Relaxed surfaces of CaCu2SiS4 (I-42m)

Miller indices refer to the conventional cell with roughly a = 5.9 Å, c = 8.8 Å. A slab's termination, or an adsorbate's site, needn't be the most stable one. Unless it was free, the lattice is the bulk crystal's, which may come from another functional.

A (001) slab (3 Ca, 6 Cu, 12 S and 3 Si atoms), relaxed in r2SCAN+rVV10:
24
Lattice="5.9038 0 0 0 5.9038 0 0 0 28.2649" pbc="T T F"
S 1.714 1.667 8.484
Cu 0 2.952 8.489
S 4.19 4.237 8.484
Si 2.952 2.952 9.644
Ca 0 0 10.055
S 4.115 1.773 11.007
S 1.789 4.131 11.007
Cu 2.952 0 11.931
Cu 0 2.952 11.88
S 1.206 1.212 12.883
S 4.698 4.692 12.883
Si 0 0 14.132
Ca 2.952 2.952 14.132
S 4.698 1.212 15.382
S 1.206 4.692 15.382
Cu 2.952 0 16.333
Cu 0 2.952 16.384
S 1.789 1.773 17.258
S 4.115 4.131 17.258
Ca 0 0 18.21
Si 2.952 2.952 18.621
S 4.19 1.667 19.78
Cu 0 2.952 19.776
S 1.714 4.237 19.78

A (101) slab (6 Ca, 12 Cu, 24 S and 6 Si atoms), relaxed in r2SCAN+rVV10 with the first 18 atoms held:
48
Lattice="5.9038 0 0 0 10.6218 0 0 0 29.7435" pbc="T T F"
Ca 2.952 2.029 12.418
Ca 0 7.34 12.418
S 4.687 0.034 13.17
S 1.735 5.345 13.17
Cu 0 3.865 13.645
Cu 2.952 9.175 13.645
S 1.217 2.097 14.55
S 4.169 7.408 14.55
Si 0 0.389 14.872
Si 2.952 5.7 14.872
S 4.169 3.991 15.194
S 1.217 9.302 15.194
Cu 2.952 2.224 16.099
Cu 0 7.535 16.099
S 4.687 0.744 16.573
S 1.735 6.055 16.573
Ca 0 4.059 17.326
Ca 2.952 9.37 17.326
Ca 0.257 0.685 8.143
S 4.768 3.189 8.112
S 1.568 8.828 8.249
Cu 0.255 7.239 9.225
Cu 3.263 2.015 9.286
S 1.358 5.3 9.452
S 4.187 10.614 9.732
Si 0.004 3.747 9.82
Si 2.884 8.916 9.903
S 4.145 7.237 10.205
S 1.256 1.999 10.281
Cu 2.928 5.433 11.136
Cu 0.044 0.156 11.242
S 4.718 3.998 11.588
S 1.758 9.303 11.68
S 1.758 2.097 18.064
S 4.718 7.402 18.155
Cu 0.044 0.621 18.501
Cu 2.928 5.967 18.607
S 4.145 4.163 19.539
S 1.256 9.401 19.463
Si 2.884 2.483 19.84
Si 0.004 7.653 19.924
S 4.187 0.786 20.012
S 1.358 6.099 20.292
Cu 0.255 4.16 20.519
Cu 3.263 9.384 20.458
S 1.568 2.571 21.495
Ca 0.257 0.092 21.6
S 4.768 8.211 21.631

A (110) slab (6 Ca, 12 Cu, 24 S and 6 Si atoms), relaxed in r2SCAN+rVV10:
48
Lattice="8.3492 0 0 0 8.8299 0 0 0 27.5438" pbc="T T F"
S 0 5.234 7.566
S 4.175 1.393 7.8
Cu 1.36 6.682 8.357
Cu 6.99 6.682 8.357
Si 4.175 0.222 9.447
S 1.616 2.976 9.581
S 6.734 2.976 9.581
Ca 4.175 3.599 9.62
Si 0 4.314 9.558
Ca 0 0.667 9.652
S 2.371 7.882 9.774
S 5.978 7.882 9.774
S 0 5.673 11.193
S 4.175 1.283 11.34
Cu 2.074 2.237 11.725
Cu 6.275 2.237 11.725
Cu 2.148 6.58 11.688
Cu 6.201 6.58 11.688
S 4.175 5.435 11.811
S 0 1.35 12.275
Si 4.175 4.388 13.671
Ca 0 4.514 13.69
S 1.738 7.583 13.734
S 6.611 7.583 13.734
S 2.436 3.168 13.81
S 5.913 3.168 13.81
Ca 4.175 0.099 13.853
Si 0 8.803 13.873
S 4.175 5.765 15.269
S 0 1.02 15.733
Cu 2.1 6.652 15.819
Cu 6.249 6.652 15.819
Cu 2.027 2.165 15.855
Cu 6.323 2.165 15.855
S 0 5.698 16.203
S 4.175 1.258 16.35
S 1.804 3.467 17.77
S 6.545 3.467 17.77
Ca 4.175 5.082 17.892
Ca 0 8.014 17.924
S 2.559 7.391 17.963
S 5.79 7.391 17.963
Si 4.175 8.729 17.986
Si 0 4.637 18.096
Cu 2.815 2.267 19.187
Cu 5.534 2.267 19.187
S 0 5.808 19.744
S 4.175 0.819 19.978

A (211) slab (5 Ca, 10 Cu, 20 S and 5 Si atoms), relaxed in r2SCAN+rVV10 with the first 13 atoms held:
40
Lattice="6.0761 0 0 -2.5283 10.0118 0 0 0 27.2015" pbc="T T F"
S 2.306 1.264 11.415
Ca 0.34 5.514 11.47
Cu 0.17 1.887 12.103
S -0.444 7.909 12.569
Si 3.548 8.271 12.735
S -0.562 3.716 13.345
Cu 3.378 4.644 13.368
S 5.795 0.171 13.612
S 2.646 6.778 13.944
Ca 3.208 1.016 14
Cu 0.51 7.401 14.632
S 2.424 3.412 15.099
Si 0.34 3.773 15.265
S 2.636 7.176 7.533
S 2.274 2.745 8.173
Si 0.758 7.353 8.294
S 0.069 9.288 8.47
S -0.483 5.754 8.795
Ca 3.376 9.852 8.783
Cu 0.389 3.709 8.871
Cu 3.42 6.323 9.545
S 5.22 2.23 10.016
Si 3.121 2.722 10.067
S 2.651 8.211 10.826
Cu 0.46 9.134 10.759
S 2.965 4.638 11.049
Cu 0.336 0.117 15.862
S -0.043 9.258 16.002
S -0.056 5.69 16.099
S -0.531 2.233 16.472
Ca 3.22 5.806 16.479
S 2.896 8.573 17.267
Cu 3.699 2.835 17.634
Si 0.923 9.113 17.93
Cu 0.817 5.728 18.181
Ca 0.983 2.149 18.746
Cu -1.665 8.065 18.651
S 2.494 4.379 18.771
S 3.431 0.946 18.974
S 0.294 7.601 19.33

A (112) slab (4 Ca, 8 Cu, 16 S and 4 Si atoms), relaxed in r2SCAN+rVV10 with the first 12 atoms held:
32
Lattice="6.0761 0 0 0 8.3492 0 0 0 27.076" pbc="T T F"
Ca 0.34 0 12.647
Cu 3.378 2.087 12.647
Si 0.34 4.175 12.647
Cu 3.378 6.262 12.647
S 4.332 4.175 13.045
S 1.242 2.453 13.499
S 1.242 5.896 13.499
S 3.829 0 13.577
Si 3.548 0 15.68
Cu 0.51 2.087 15.68
Ca 3.548 4.175 15.68
Cu 0.51 6.262 15.68
S 3.805 0 7.459
Si 3.317 0 9.367
S 1.227 0 9.975
Cu 0.203 1.956 10.11
Ca 3.474 4.175 10.074
Cu 0.203 6.393 10.11
S 0.703 4.175 10.498
S 4.109 1.66 10.554
S 4.109 6.689 10.554
S 1.451 0 15.977
S 4.464 1.684 16.635
S 0.883 4.175 16.573
S 4.464 6.665 16.635
Ca 0.24 0 18.393
Cu 3.492 2.595 18.439
Cu 3.492 5.754 18.439
Si 0.651 4.175 18.732
S 1.495 2.324 19.39
S 4.71 4.175 19.398
S 1.495 6.025 19.39

A (111) slab (6 Ca, 12 Cu, 24 S and 6 Si atoms), relaxed in r2SCAN+rVV10 with the first 18 atoms held:
48
Lattice="8.3492 0 0 -4.1746 9.767 0 0 0 25.6805" pbc="T T F"
S 0 2.134 10.622
S 4.175 1.821 11.284
Ca 0 7.983 11.484
Si 4.175 7.983 11.484
S -2.453 9.105 12.014
S 2.453 9.105 12.014
Cu -2.087 5.095 12.427
Cu 2.087 5.095 12.427
S 4.175 6.125 12.509
S 0 5.812 13.171
Ca 0 2.207 13.371
Si 4.175 2.207 13.371
S 2.453 3.329 13.901
S 5.896 3.329 13.901
Cu -2.087 9.086 14.314
Cu 2.087 9.086 14.314
S 4.175 0.349 14.396
S 0 0.037 15.058
S 0 3.472 7.414
Si 0 9.763 7.875
Ca 0 0.744 8.188
S 2.573 1.268 8.292
S 5.776 1.268 8.292
S 0 7.761 8.631
Ca 4.175 3.553 9.25
Cu -2.039 6.946 9.195
Cu 2.039 6.946 9.195
S 4.175 7.806 9.295
Si 0 3.941 9.399
S -1.806 4.92 10.1
S 1.806 4.92 10.1
Cu 2.091 1.106 10.58
Cu 6.258 1.106 10.58
Ca 4.175 5.416 15.138
Si 0 6.073 15.296
S -1.84 7.134 15.5
S 1.84 7.134 15.5
S 0 4.305 16.425
Ca 4.175 1.455 16.923
Cu 2.05 3.615 17.084
Cu 6.299 3.615 17.084
Si 0 0.483 17.235
Cu -2.837 7.454 17.34
Cu 2.837 7.454 17.34
S 4.175 4.22 17.501
S 1.708 1.526 17.88
S 6.641 1.526 17.88
S 4.175 8.526 18.603
